Relaxed surfaces of Mo4GaSi7 (Pm)

Miller indices refer to the conventional cell with roughly a = 6.1 Å, b = 3.3 Å, c = 8.4 Å, beta = 90.2°. A slab's termination, or an adsorbate's site, needn't be the most stable one. Unless it was free, the lattice is the bulk crystal's, which may come from another functional.

A (102) slab (6 Ga, 24 Mo and 42 Si atoms), relaxed in r2SCAN with the first 37 atoms held:
72
Lattice="6.6495 0 0 0 14.8101 0 0 0 25.019" pbc="T T F"
Si 0 0.092 5.618
Si 1.684 13.848 6.81
Si 4.966 13.848 6.81
Ga 0 2.489 6.939
Ga 3.325 2.521 7.035
Si 0 9.443 7.138
Si 3.325 9.423 7.158
Si 0 6.315 7.305
Si 3.325 6.311 7.319
Mo 1.658 4.542 7.676
Mo 4.991 4.542 7.676
Mo 0 11.983 7.682
Mo 3.325 11.971 7.701
Mo 3.325 0.179 8.35
Mo 1.659 7.8 8.292
Mo 4.99 7.8 8.292
Mo 0 0.204 8.407
Si 1.66 10.314 8.681
Si 4.989 10.314 8.681
Si 1.644 2.107 9.034
Si 5.005 2.107 9.034
Si 1.651 13.2 9.224
Si 4.999 13.2 9.224
Si 0 4.056 9.52
Si 3.325 4.056 9.52
Si 1.662 5.779 9.944
Si 4.987 5.779 9.944
Si 0 11.399 10.309
Si 3.325 11.399 10.309
Ga 0 7.668 10.36
Ga 3.325 7.668 10.36
Si 0 14.305 10.724
Si 3.325 14.305 10.724
Mo 0 2.066 11.099
Mo 3.325 2.066 11.099
Mo 1.662 9.579 11.154
Mo 4.987 9.579 11.154
Mo 0 5.246 11.795
Mo 3.325 5.245 11.791
Mo 1.662 12.732 11.786
Mo 4.987 12.732 11.786
Si 1.645 0.469 12.21
Si 5.004 0.469 12.21
Si 1.66 7.141 12.494
Si 4.99 7.141 12.494
Si 1.653 3.415 12.617
Si 4.996 3.415 12.617
Si 0 9.049 12.997
Si 3.325 9.056 12.991
Si 1.662 10.788 13.419
Si 4.987 10.788 13.419
Si 3.325 1.614 13.661
Si 0 1.587 13.819
Ga 0 12.79 13.847
Ga 3.325 12.803 13.829
Si 0 4.455 14.238
Si 3.325 4.484 14.214
Mo 0 7.001 14.506
Mo 3.325 7.006 14.501
Mo 1.672 14.673 14.634
Mo 4.977 14.673 14.634
Mo 1.711 2.876 15.184
Mo 4.938 2.876 15.184
Mo 0 10.253 15.291
Mo 3.325 10.267 15.284
Si 1.664 8.427 15.591
Si 4.986 8.427 15.591
Si 1.666 5.404 15.719
Si 4.983 5.404 15.719
Si 1.665 12.203 15.709
Si 4.985 12.203 15.709
Si 3.325 1.062 16.068

A (102) slab (6 Ga, 24 Mo and 42 Si atoms), relaxed in r2SCAN with the first 35 atoms held:
72
Lattice="6.6495 0 0 0 14.8101 0 0 0 25.019" pbc="T T F"
Si 3.325 1.052 6.454
Si 1.661 5.389 6.787
Si 4.989 5.389 6.787
Si 1.665 12.211 6.824
Si 4.985 12.211 6.824
Si 1.664 8.442 6.909
Si 4.985 8.442 6.909
Mo 0 10.262 7.231
Mo 3.325 10.276 7.237
Mo 1.709 2.867 7.333
Mo 4.941 2.867 7.333
Mo 1.673 14.67 7.895
Mo 4.976 14.67 7.895
Mo 0 7.005 7.986
Mo 3.325 7.009 7.988
Si 0 4.448 8.279
Si 3.325 4.48 8.291
Si 0 1.584 8.71
Ga 0 12.792 8.693
Ga 3.325 12.803 8.711
Si 3.325 1.617 8.855
Si 1.663 10.79 9.108
Si 4.987 10.79 9.108
Si 0 9.048 9.52
Si 3.325 9.048 9.52
Si 1.662 3.407 9.913
Si 4.987 3.407 9.913
Si 1.662 7.156 9.978
Si 4.987 7.156 9.978
Si 1.662 0.47 10.317
Si 4.987 0.47 10.317
Mo 0 5.258 10.696
Mo 3.325 5.258 10.696
Mo 1.662 12.725 10.761
Mo 4.987 12.725 10.761
Mo 0 2.057 11.422
Mo 3.325 2.056 11.442
Mo 1.66 9.591 11.36
Mo 4.99 9.591 11.36
Si 0 14.313 11.766
Si 3.325 14.317 11.791
Ga 0 7.684 12.15
Ga 3.325 7.687 12.15
Si 0 11.389 12.222
Si 3.325 11.395 12.23
Si 1.662 5.769 12.582
Si 4.987 5.769 12.582
Si 0 4.028 12.99
Si 3.325 4.029 13.003
Si 1.648 13.201 13.289
Si 5.001 13.201 13.289
Si 1.642 2.096 13.493
Si 5.007 2.096 13.493
Si 1.66 10.309 13.844
Si 4.989 10.309 13.844
Mo 0 0.198 14.105
Mo 3.325 0.174 14.17
Mo 1.66 7.797 14.224
Mo 4.989 7.797 14.224
Mo 1.654 4.531 14.842
Mo 4.996 4.531 14.842
Mo 0 11.98 14.837
Mo 3.325 11.968 14.819
Si 0 6.313 15.21
Si 3.325 6.299 15.188
Si 0 9.434 15.385
Si 3.325 9.417 15.364
Ga 3.325 2.514 15.49
Ga 0 2.478 15.586
Si 1.682 13.844 15.709
Si 4.967 13.844 15.709
Si 0 0.089 16.898

A (102) slab with H2O added as an adsorbate (6 Ga, 2 H, 24 Mo, 1 O and 42 Si atoms), relaxed in r2SCAN with the first 35 atoms held:
75
Lattice="6.6495 0 0 0 14.8101 0 0 0 25.019" pbc="T T F"
Si 3.325 1.052 6.454
Si 1.661 5.389 6.787
Si 4.989 5.389 6.787
Si 1.665 12.211 6.824
Si 4.985 12.211 6.824
Si 1.664 8.442 6.909
Si 4.985 8.442 6.909
Mo 0 10.262 7.231
Mo 3.325 10.276 7.237
Mo 1.709 2.867 7.333
Mo 4.941 2.867 7.333
Mo 1.673 14.67 7.895
Mo 4.976 14.67 7.895
Mo 0 7.005 7.986
Mo 3.325 7.009 7.988
Si 0 4.448 8.279
Si 3.325 4.48 8.291
Si 0 1.584 8.71
Ga 0 12.792 8.693
Ga 3.325 12.803 8.711
Si 3.325 1.617 8.855
Si 1.663 10.79 9.108
Si 4.987 10.79 9.108
Si 0 9.048 9.52
Si 3.325 9.048 9.52
Si 1.662 3.407 9.913
Si 4.987 3.407 9.913
Si 1.662 7.156 9.978
Si 4.987 7.156 9.978
Si 1.662 0.47 10.317
Si 4.987 0.47 10.317
Mo 0 5.258 10.696
Mo 3.325 5.258 10.696
Mo 1.662 12.725 10.761
Mo 4.987 12.725 10.761
Mo 1.662 9.583 11.349
Mo 4.988 9.579 11.349
Mo 0.002 2.055 11.431
Mo 3.321 2.053 11.443
Si 0.011 14.32 11.796
Si 3.313 14.318 11.808
Ga 0.002 7.681 12.143
Ga 3.323 7.682 12.143
Si 0.005 11.374 12.215
Si 3.322 11.375 12.217
Si 1.661 5.769 12.565
Si 4.988 5.772 12.558
Si 3.331 4.038 12.983
Si 6.642 4.036 12.976
Si 1.661 13.178 13.322
Si 4.991 13.158 13.261
Si 1.657 2.134 13.464
Si 4.987 2.064 13.493
Si 1.667 10.274 13.818
Si 4.988 10.258 13.825
Mo 0.017 0.185 14.193
Mo 3.302 0.18 14.223
Mo 1.664 7.776 14.213
Mo 4.987 7.756 14.219
Mo 4.988 4.524 14.835
Mo 1.66 4.551 14.805
Mo 3.355 11.923 14.808
Mo 6.626 11.918 14.8
Si 0.002 6.309 15.224
Si 3.323 6.307 15.221
Si 0.007 9.379 15.354
Si 3.321 9.383 15.356
Ga 3.379 2.586 15.561
Ga 6.586 2.587 15.556
Si 5.005 13.742 15.648
Si 1.653 13.538 15.845
Si 1.648 0.937 16.266
O 5.286 14.143 17.635
H 6.225 14.424 17.674
H 5.235 13.304 18.116

A (102) slab with H2O added as an adsorbate (6 Ga, 2 H, 24 Mo, 1 O and 42 Si atoms), relaxed in r2SCAN with the first 37 atoms held:
75
Lattice="6.6495 0 0 0 14.8101 0 0 0 25.019" pbc="T T F"
Si 0 0.092 5.618
Si 1.684 13.848 6.81
Si 4.966 13.848 6.81
Ga 0 2.489 6.939
Ga 3.325 2.521 7.035
Si 0 9.443 7.138
Si 3.325 9.423 7.158
Si 0 6.315 7.305
Si 3.325 6.311 7.319
Mo 1.658 4.542 7.676
Mo 4.991 4.542 7.676
Mo 0 11.983 7.682
Mo 3.325 11.971 7.701
Mo 3.325 0.179 8.35
Mo 1.659 7.8 8.292
Mo 4.99 7.8 8.292
Mo 0 0.204 8.407
Si 1.66 10.314 8.681
Si 4.989 10.314 8.681
Si 1.644 2.107 9.034
Si 5.005 2.107 9.034
Si 1.651 13.2 9.224
Si 4.999 13.2 9.224
Si 0 4.056 9.52
Si 3.325 4.056 9.52
Si 1.662 5.779 9.944
Si 4.987 5.779 9.944
Si 0 11.399 10.309
Si 3.325 11.399 10.309
Ga 0 7.668 10.36
Ga 3.325 7.668 10.36
Si 0 14.305 10.724
Si 3.325 14.305 10.724
Mo 0 2.066 11.099
Mo 3.325 2.066 11.099
Mo 1.662 9.579 11.154
Mo 4.987 9.579 11.154
Mo 0 5.248 11.799
Mo 3.325 5.253 11.791
Mo 1.662 12.733 11.787
Mo 4.987 12.733 11.787
Si 1.646 0.463 12.205
Si 5.004 0.463 12.205
Si 1.659 7.149 12.491
Si 4.99 7.149 12.491
Si 1.667 3.418 12.605
Si 4.983 3.419 12.604
Si 0 9.055 12.998
Si 3.325 9.06 12.992
Si 1.664 10.787 13.419
Si 4.985 10.787 13.419
Si 3.325 1.574 13.657
Si 0 1.57 13.801
Ga 0 12.77 13.843
Ga 3.325 12.793 13.837
Si 0 4.48 14.216
Si 3.325 4.521 14.205
Mo 0 7.005 14.507
Mo 3.325 7.016 14.496
Mo 1.656 14.654 14.626
Mo 4.994 14.654 14.626
Mo 1.762 2.893 15.209
Mo 4.888 2.893 15.208
Mo 0 10.256 15.289
Mo 3.325 10.273 15.29
Si 1.664 8.432 15.593
Si 4.986 8.432 15.592
Si 1.666 5.439 15.723
Si 4.985 5.439 15.722
Si 1.651 12.209 15.716
Si 4.999 12.209 15.716
Si 3.326 0.996 16.064
O 0.002 2.504 16.807
H 0.004 1.549 17.01
H 0.002 3.024 17.62

A (102) slab with NH3 added as an adsorbate (6 Ga, 3 H, 24 Mo, 1 N and 42 Si atoms), relaxed in r2SCAN with the first 35 atoms held:
76
Lattice="6.6495 0 0 0 14.8101 0 0 0 25.019" pbc="T T F"
Si 3.325 1.052 6.454
Si 1.661 5.389 6.787
Si 4.989 5.389 6.787
Si 1.665 12.211 6.824
Si 4.985 12.211 6.824
Si 1.664 8.442 6.909
Si 4.985 8.442 6.909
Mo 0 10.262 7.231
Mo 3.325 10.276 7.237
Mo 1.709 2.867 7.333
Mo 4.941 2.867 7.333
Mo 1.673 14.67 7.895
Mo 4.976 14.67 7.895
Mo 0 7.005 7.986
Mo 3.325 7.009 7.988
Si 0 4.448 8.279
Si 3.325 4.48 8.291
Si 0 1.584 8.71
Ga 0 12.792 8.693
Ga 3.325 12.803 8.711
Si 3.325 1.617 8.855
Si 1.663 10.79 9.108
Si 4.987 10.79 9.108
Si 0 9.048 9.52
Si 3.325 9.048 9.52
Si 1.662 3.407 9.913
Si 4.987 3.407 9.913
Si 1.662 7.156 9.978
Si 4.987 7.156 9.978
Si 1.662 0.47 10.317
Si 4.987 0.47 10.317
Mo 0 5.258 10.696
Mo 3.325 5.258 10.696
Mo 1.662 12.725 10.761
Mo 4.987 12.725 10.761
Mo 1.661 9.583 11.35
Mo 4.988 9.58 11.349
Mo 0.002 2.054 11.432
Mo 3.322 2.053 11.441
Si 0.011 14.321 11.8
Si 3.314 14.317 11.805
Ga 0.002 7.681 12.143
Ga 3.322 7.682 12.144
Si 0.003 11.376 12.217
Si 3.322 11.377 12.216
Si 1.661 5.768 12.566
Si 4.988 5.772 12.558
Si 3.331 4.037 12.982
Si 6.643 4.034 12.977
Si 1.661 13.179 13.322
Si 4.989 13.166 13.265
Si 1.659 2.132 13.465
Si 4.99 2.059 13.496
Si 1.663 10.273 13.821
Si 4.987 10.26 13.824
Mo 0.02 0.18 14.209
Mo 3.305 0.18 14.211
Mo 1.662 7.776 14.216
Mo 4.987 7.757 14.217
Mo 1.661 4.549 14.802
Mo 4.988 4.525 14.838
Mo 3.354 11.923 14.802
Mo 6.621 11.924 14.804
Si 0.001 6.309 15.225
Si 3.323 6.307 15.222
Si 0.003 9.384 15.357
Si 3.322 9.384 15.356
Ga 3.379 2.584 15.553
Ga 6.594 2.584 15.556
Si 4.987 13.742 15.68
Si 1.663 13.538 15.844
Si 1.662 0.933 16.297
N 4.971 14.163 17.62
H 4.117 14.675 17.844
H 5.784 14.731 17.859
H 4.995 13.312 18.175

A (102) slab with NH3 added as an adsorbate (6 Ga, 3 H, 24 Mo, 1 N and 42 Si atoms), relaxed in r2SCAN with the first 37 atoms held:
76
Lattice="6.6495 0 0 0 14.8101 0 0 0 25.019" pbc="T T F"
Si 0 0.092 5.618
Si 1.684 13.848 6.81
Si 4.966 13.848 6.81
Ga 0 2.489 6.939
Ga 3.325 2.521 7.035
Si 0 9.443 7.138
Si 3.325 9.423 7.158
Si 0 6.315 7.305
Si 3.325 6.311 7.319
Mo 1.658 4.542 7.676
Mo 4.991 4.542 7.676
Mo 0 11.983 7.682
Mo 3.325 11.971 7.701
Mo 3.325 0.179 8.35
Mo 1.659 7.8 8.292
Mo 4.99 7.8 8.292
Mo 0 0.204 8.407
Si 1.66 10.314 8.681
Si 4.989 10.314 8.681
Si 1.644 2.107 9.034
Si 5.005 2.107 9.034
Si 1.651 13.2 9.224
Si 4.999 13.2 9.224
Si 0 4.056 9.52
Si 3.325 4.056 9.52
Si 1.662 5.779 9.944
Si 4.987 5.779 9.944
Si 0 11.399 10.309
Si 3.325 11.399 10.309
Ga 0 7.668 10.36
Ga 3.325 7.668 10.36
Si 0 14.305 10.724
Si 3.325 14.305 10.724
Mo 0 2.066 11.099
Mo 3.325 2.066 11.099
Mo 1.662 9.579 11.154
Mo 4.987 9.579 11.154
Mo 3.329 5.247 11.79
Mo 6.647 5.247 11.796
Mo 1.661 12.731 11.785
Mo 4.987 12.731 11.786
Si 1.647 0.469 12.208
Si 5.009 0.464 12.212
Si 1.66 7.142 12.487
Si 4.99 7.147 12.49
Si 1.656 3.416 12.61
Si 5.001 3.416 12.612
Si 0 9.052 12.996
Si 3.324 9.058 12.989
Si 1.663 10.786 13.417
Si 4.986 10.788 13.418
Si 3.344 1.611 13.663
Si 6.64 1.583 13.831
Ga 3.326 12.798 13.83
Ga 6.646 12.776 13.843
Si 0.004 4.47 14.233
Si 3.347 4.483 14.21
Mo 0.004 7.006 14.504
Mo 3.322 7.01 14.493
Mo 1.662 14.659 14.626
Mo 4.987 14.651 14.631
Mo 1.729 2.887 15.157
Mo 4.964 2.898 15.272
Mo 3.325 10.271 15.286
Mo 6.648 10.253 15.291
Si 1.667 8.435 15.589
Si 4.981 8.428 15.583
Si 1.679 5.41 15.71
Si 4.978 5.464 15.713
Si 1.658 12.202 15.701
Si 4.988 12.214 15.716
Si 3.294 1.043 16.044
N 5.936 2.647 17.368
H 6.349 1.725 17.478
H 0.003 3.345 17.557
H 5.214 2.756 18.072

A (102) slab (6 Ga, 24 Mo and 42 Si atoms), relaxed in r2SCAN with the first 35 atoms held:
72
Lattice="6.6495 0 0 0 14.8101 0 0 0 25.019" pbc="T T F"
Si 3.325 1.052 6.454
Si 1.661 5.389 6.787
Si 4.989 5.389 6.787
Si 1.665 12.211 6.824
Si 4.985 12.211 6.824
Si 1.664 8.442 6.909
Si 4.985 8.442 6.909
Mo 0 10.262 7.231
Mo 3.325 10.276 7.237
Mo 1.709 2.867 7.333
Mo 4.941 2.867 7.333
Mo 1.673 14.67 7.895
Mo 4.976 14.67 7.895
Mo 0 7.005 7.986
Mo 3.325 7.009 7.988
Si 0 4.448 8.279
Si 3.325 4.48 8.291
Si 0 1.584 8.71
Ga 0 12.792 8.693
Ga 3.325 12.803 8.711
Si 3.325 1.617 8.855
Si 1.663 10.79 9.108
Si 4.987 10.79 9.108
Si 0 9.048 9.52
Si 3.325 9.048 9.52
Si 1.662 3.407 9.913
Si 4.987 3.407 9.913
Si 1.662 7.156 9.978
Si 4.987 7.156 9.978
Si 1.662 0.47 10.317
Si 4.987 0.47 10.317
Mo 0 5.258 10.696
Mo 3.325 5.258 10.696
Mo 1.662 12.725 10.761
Mo 4.987 12.725 10.761
Mo 1.661 9.583 11.348
Mo 4.988 9.581 11.349
Mo 0.005 2.054 11.434
Mo 3.32 2.053 11.443
Si 0.014 14.32 11.802
Si 3.311 14.317 11.807
Ga 0.001 7.682 12.14
Ga 3.324 7.683 12.141
Si 0.004 11.372 12.22
Si 3.32 11.373 12.219
Si 1.661 5.771 12.563
Si 4.988 5.771 12.556
Si 3.33 4.04 12.981
Si 6.644 4.037 12.975
Si 1.661 13.176 13.331
Si 4.988 13.15 13.269
Si 1.659 2.134 13.468
Si 4.99 2.072 13.494
Si 1.663 10.278 13.813
Si 4.987 10.254 13.828
Mo 0.016 0.191 14.207
Mo 3.308 0.191 14.209
Mo 1.663 7.776 14.205
Mo 4.986 7.755 14.22
Mo 4.989 4.525 14.829
Mo 1.661 4.56 14.809
Mo 3.35 11.908 14.812
Mo 6.624 11.908 14.813
Si 0.001 6.314 15.226
Si 3.324 6.31 15.224
Si 0.011 9.366 15.35
Si 3.313 9.367 15.35
Ga 3.374 2.604 15.558
Ga 6.6 2.603 15.562
Si 4.987 13.703 15.611
Si 1.662 13.541 15.846
Si 1.662 0.94 16.219

A (10-2) slab (6 Ga, 24 Mo and 42 Si atoms), relaxed in r2SCAN with the first 37 atoms held:
72
Lattice="6.6495 0 0 0 14.8434 0 0 0 24.9955" pbc="T T F"
Si 0 14.359 5.67
Si 1.635 0.826 6.77
Si 5.014 0.826 6.77
Ga 0 8.423 7.113
Ga 3.325 8.413 7.112
Si 0 12.262 7.061
Si 0 5.322 7.212
Si 3.325 5.341 7.208
Si 3.325 12.22 7.191
Mo 0 2.723 7.649
Mo 3.325 2.699 7.619
Mo 1.668 10.36 7.659
Mo 4.982 10.36 7.659
Mo 3.325 14.534 8.343
Mo 1.658 6.903 8.415
Mo 4.992 6.903 8.415
Mo 0 14.516 8.417
Si 1.668 4.39 8.681
Si 4.982 4.39 8.681
Si 1.643 12.643 9.042
Si 5.006 12.643 9.042
Si 1.654 1.508 9.216
Si 4.996 1.508 9.216
Si 0 10.711 9.512
Si 3.325 10.711 9.512
Si 1.662 8.987 9.912
Si 4.987 8.987 9.912
Ga 0 3.365 10.358
Ga 3.325 3.365 10.358
Si 0 7.113 10.403
Si 3.325 7.113 10.403
Si 0 0.41 10.735
Si 3.325 0.41 10.735
Mo 1.662 5.293 11.143
Mo 4.987 5.293 11.143
Mo 0 12.676 11.062
Mo 3.325 12.676 11.062
Mo 0 9.471 11.773
Mo 3.325 9.469 11.765
Mo 1.663 1.948 11.891
Mo 4.986 1.948 11.891
Si 1.631 14.268 12.21
Si 5.018 14.268 12.21
Si 1.661 7.603 12.493
Si 4.989 7.603 12.493
Si 1.649 11.334 12.614
Si 5.001 11.334 12.614
Si 0 5.716 12.974
Si 3.325 5.705 12.968
Si 1.657 3.964 13.363
Si 4.993 3.964 13.363
Ga 3.325 13.157 13.645
Si 0 2.013 13.91
Si 3.325 2.027 13.864
Ga 0 13.23 13.925
Si 3.325 10.242 14.203
Si 0 10.293 14.233
Mo 0 7.727 14.511
Mo 3.325 7.707 14.502
Mo 1.712 0.243 14.625
Mo 4.938 0.243 14.625
Mo 0 4.436 15.233
Mo 3.325 4.431 15.228
Mo 1.741 11.794 15.253
Mo 4.908 11.794 15.253
Si 1.662 6.28 15.572
Si 4.988 6.28 15.572
Si 1.671 2.521 15.74
Si 4.979 2.521 15.74
Si 1.669 9.313 15.7
Si 4.981 9.313 15.7
Si 3.325 13.73 16.02

A (10-2) slab (6 Ga, 24 Mo and 42 Si atoms), relaxed in r2SCAN with the first 35 atoms held:
72
Lattice="6.6495 0 0 0 14.8434 0 0 0 24.9955" pbc="T T F"
Si 3.325 13.739 6.473
Si 1.672 2.516 6.765
Si 4.978 2.516 6.765
Si 1.66 9.328 6.788
Si 4.989 9.328 6.788
Si 1.661 6.273 6.907
Si 4.988 6.273 6.907
Mo 1.737 11.804 7.24
Mo 4.913 11.804 7.24
Mo 0 4.431 7.263
Mo 3.325 4.427 7.266
Mo 1.713 0.243 7.881
Mo 4.937 0.243 7.881
Mo 0 7.727 7.967
Mo 3.325 7.708 7.971
Si 3.325 10.249 8.281
Si 0 10.306 8.269
Si 0 2.012 8.598
Si 3.325 2.028 8.644
Ga 0 13.233 8.591
Ga 3.325 13.148 8.84
Si 1.658 3.964 9.136
Si 4.991 3.964 9.136
Si 0 5.714 9.512
Si 3.325 5.714 9.512
Si 1.662 11.343 9.903
Si 4.987 11.343 9.903
Si 1.662 7.588 9.969
Si 4.987 7.588 9.969
Si 1.662 14.257 10.292
Si 4.987 14.257 10.292
Mo 1.662 1.956 10.622
Mo 4.987 1.956 10.622
Mo 0 9.467 10.703
Mo 3.325 9.467 10.703
Mo 1.663 5.282 11.34
Mo 4.987 5.282 11.34
Mo 0 12.686 11.419
Mo 3.325 12.686 11.441
Si 0 0.409 11.714
Si 3.325 0.406 11.748
Ga 0 3.376 12.141
Ga 3.325 3.369 12.141
Si 0 7.103 12.106
Si 3.325 7.104 12.108
Si 1.662 8.999 12.605
Si 4.988 8.999 12.605
Si 0 10.739 12.984
Si 3.325 10.742 12.987
Si 1.65 1.511 13.265
Si 5 1.511 13.265
Si 1.642 12.659 13.451
Si 5.007 12.659 13.451
Si 1.669 4.393 13.814
Si 4.98 4.393 13.814
Mo 1.658 6.904 14.088
Mo 4.991 6.904 14.088
Mo 0 14.526 14.06
Mo 3.325 14.543 14.144
Mo 0 2.725 14.839
Mo 1.667 10.376 14.84
Mo 4.983 10.376 14.84
Mo 3.325 2.7 14.871
Si 0 5.319 15.286
Si 3.325 5.339 15.294
Si 3.325 12.236 15.306
Ga 0 8.432 15.383
Ga 3.325 8.422 15.384
Si 0 12.28 15.433
Si 1.633 0.831 15.713
Si 5.016 0.831 15.713
Si 0 14.368 16.816

A (10-2) slab with H2O added as an adsorbate (6 Ga, 2 H, 24 Mo, 1 O and 42 Si atoms), relaxed in r2SCAN with the first 37 atoms held:
75
Lattice="6.6495 0 0 0 14.8434 0 0 0 24.9955" pbc="T T F"
Si 0 14.359 5.67
Si 1.635 0.826 6.77
Si 5.014 0.826 6.77
Ga 0 8.423 7.113
Ga 3.325 8.413 7.112
Si 0 12.262 7.061
Si 0 5.322 7.212
Si 3.325 5.341 7.208
Si 3.325 12.22 7.191
Mo 0 2.723 7.649
Mo 3.325 2.699 7.619
Mo 1.668 10.36 7.659
Mo 4.982 10.36 7.659
Mo 3.325 14.534 8.343
Mo 1.658 6.903 8.415
Mo 4.992 6.903 8.415
Mo 0 14.516 8.417
Si 1.668 4.39 8.681
Si 4.982 4.39 8.681
Si 1.643 12.643 9.042
Si 5.006 12.643 9.042
Si 1.654 1.508 9.216
Si 4.996 1.508 9.216
Si 0 10.711 9.512
Si 3.325 10.711 9.512
Si 1.662 8.987 9.912
Si 4.987 8.987 9.912
Ga 0 3.365 10.358
Ga 3.325 3.365 10.358
Si 0 7.113 10.403
Si 3.325 7.113 10.403
Si 0 0.41 10.735
Si 3.325 0.41 10.735
Mo 1.662 5.293 11.143
Mo 4.987 5.293 11.143
Mo 0 12.676 11.062
Mo 3.325 12.676 11.062
Mo 0 9.468 11.776
Mo 3.325 9.462 11.766
Mo 1.663 1.948 11.889
Mo 4.986 1.948 11.889
Si 1.635 14.271 12.205
Si 5.014 14.271 12.205
Si 1.66 7.597 12.49
Si 4.989 7.597 12.49
Si 1.661 11.335 12.597
Si 4.988 11.335 12.597
Si 0 5.711 12.976
Si 3.325 5.701 12.969
Si 1.659 3.963 13.363
Si 4.99 3.963 13.363
Ga 3.325 13.176 13.65
Si 0 2.025 13.907
Si 3.325 2.023 13.869
Ga 0 13.221 13.886
Si 3.325 10.217 14.197
Si 0 10.275 14.211
Mo 0 7.726 14.511
Mo 3.325 7.704 14.497
Mo 1.689 0.251 14.62
Mo 4.96 0.251 14.62
Mo 0 4.437 15.228
Mo 3.325 4.428 15.234
Mo 1.777 11.792 15.279
Mo 4.872 11.792 15.279
Si 1.663 6.279 15.575
Si 4.986 6.279 15.575
Si 1.659 2.516 15.746
Si 4.99 2.515 15.746
Si 1.668 9.289 15.703
Si 4.981 9.289 15.703
Si 3.325 13.787 16.017
O 0 12.195 16.87
H 6.649 13.144 17.086
H 0 11.673 17.683

A (10-2) slab with NH3 added as an adsorbate (6 Ga, 3 H, 24 Mo, 1 N and 42 Si atoms), relaxed in r2SCAN with the first 37 atoms held:
76
Lattice="6.6495 0 0 0 14.8434 0 0 0 24.9955" pbc="T T F"
Si 0 14.359 5.67
Si 1.635 0.826 6.77
Si 5.014 0.826 6.77
Ga 0 8.423 7.113
Ga 3.325 8.413 7.112
Si 0 12.262 7.061
Si 0 5.322 7.212
Si 3.325 5.341 7.208
Si 3.325 12.22 7.191
Mo 0 2.723 7.649
Mo 3.325 2.699 7.619
Mo 1.668 10.36 7.659
Mo 4.982 10.36 7.659
Mo 3.325 14.534 8.343
Mo 1.658 6.903 8.415
Mo 4.992 6.903 8.415
Mo 0 14.516 8.417
Si 1.668 4.39 8.681
Si 4.982 4.39 8.681
Si 1.643 12.643 9.042
Si 5.006 12.643 9.042
Si 1.654 1.508 9.216
Si 4.996 1.508 9.216
Si 0 10.711 9.512
Si 3.325 10.711 9.512
Si 1.662 8.987 9.912
Si 4.987 8.987 9.912
Ga 0 3.365 10.358
Ga 3.325 3.365 10.358
Si 0 7.113 10.403
Si 3.325 7.113 10.403
Si 0 0.41 10.735
Si 3.325 0.41 10.735
Mo 1.662 5.293 11.143
Mo 4.987 5.293 11.143
Mo 0 12.676 11.062
Mo 3.325 12.676 11.062
Mo 3.329 9.461 11.764
Mo 6.645 9.471 11.777
Mo 1.662 1.948 11.89
Mo 4.987 1.949 11.889
Si 1.633 14.266 12.208
Si 5.024 14.274 12.208
Si 1.659 7.602 12.487
Si 4.989 7.596 12.49
Si 1.659 11.333 12.597
Si 4.997 11.333 12.597
Si -0.001 5.713 12.975
Si 3.324 5.701 12.966
Si 1.658 3.965 13.36
Si 4.99 3.965 13.362
Ga 3.353 13.18 13.643
Si 3.327 2.025 13.867
Si 6.647 2.029 13.906
Ga 6.637 13.212 13.926
Si 3.339 10.215 14.191
Si 6.647 10.29 14.229
Mo 0.001 7.73 14.51
Mo 3.321 7.7 14.495
Mo 1.686 0.247 14.618
Mo 4.959 0.263 14.623
Mo 3.324 4.429 15.232
Mo 6.649 4.44 15.228
Mo 1.798 11.792 15.213
Mo 4.877 11.781 15.352
Si 1.661 6.277 15.575
Si 4.986 6.283 15.572
Si 1.662 2.525 15.737
Si 1.675 9.305 15.696
Si 4.972 9.263 15.702
Si 4.986 2.515 15.752
Si 3.297 13.776 16.007
N 6.032 12.068 17.308
H 6.425 13.003 17.379
H 0.123 11.387 17.473
H 5.349 11.954 18.05

A (10-2) slab with NH3 added as an adsorbate (6 Ga, 3 H, 24 Mo, 1 N and 42 Si atoms), relaxed in r2SCAN with the first 35 atoms held:
76
Lattice="6.6495 0 0 0 14.8434 0 0 0 24.9955" pbc="T T F"
Si 3.325 13.739 6.473
Si 1.672 2.516 6.765
Si 4.978 2.516 6.765
Si 1.66 9.328 6.788
Si 4.989 9.328 6.788
Si 1.661 6.273 6.907
Si 4.988 6.273 6.907
Mo 1.737 11.804 7.24
Mo 4.913 11.804 7.24
Mo 0 4.431 7.263
Mo 3.325 4.427 7.266
Mo 1.713 0.243 7.881
Mo 4.937 0.243 7.881
Mo 0 7.727 7.967
Mo 3.325 7.708 7.971
Si 3.325 10.249 8.281
Si 0 10.306 8.269
Si 0 2.012 8.598
Si 3.325 2.028 8.644
Ga 0 13.233 8.591
Ga 3.325 13.148 8.84
Si 1.658 3.964 9.136
Si 4.991 3.964 9.136
Si 0 5.714 9.512
Si 3.325 5.714 9.512
Si 1.662 11.343 9.903
Si 4.987 11.343 9.903
Si 1.662 7.588 9.969
Si 4.987 7.588 9.969
Si 1.662 14.257 10.292
Si 4.987 14.257 10.292
Mo 1.662 1.956 10.622
Mo 4.987 1.956 10.622
Mo 0 9.467 10.703
Mo 3.325 9.467 10.703
Mo 1.661 5.292 11.333
Mo 4.988 5.296 11.333
Mo 3.329 12.692 11.443
Mo 6.646 12.691 11.423
Si 0.011 0.397 11.752
Si 3.314 0.404 11.758
Ga 0 3.387 12.128
Ga 3.324 3.387 12.126
Si 0.003 7.106 12.101
Si 3.321 7.106 12.101
Si 1.661 9.001 12.589
Si 4.989 8.993 12.584
Si 3.336 10.726 12.967
Si 6.639 10.731 12.959
Si 4.987 1.542 13.229
Si 1.661 1.555 13.287
Si 1.657 12.623 13.397
Si 4.993 12.69 13.46
Si 1.661 4.429 13.788
Si 4.987 4.442 13.795
Mo 1.662 6.928 14.087
Mo 4.987 6.941 14.08
Mo 0.029 14.529 14.178
Mo 3.294 14.527 14.178
Mo 3.358 2.769 14.832
Mo 6.613 2.768 14.833
Mo 1.661 10.335 14.778
Mo 4.989 10.377 14.847
Si 0.006 5.372 15.269
Si 3.317 5.373 15.268
Si 0.028 12.205 15.328
Si 3.301 12.204 15.32
Ga 3.332 8.425 15.404
Ga 6.643 8.424 15.405
Si 4.983 0.929 15.652
Si 1.662 1.138 15.785
Si 1.666 13.78 16.388
N 4.969 0.405 17.569
H 4.138 14.687 17.764
H 5.803 14.697 17.777
H 4.959 1.221 18.173
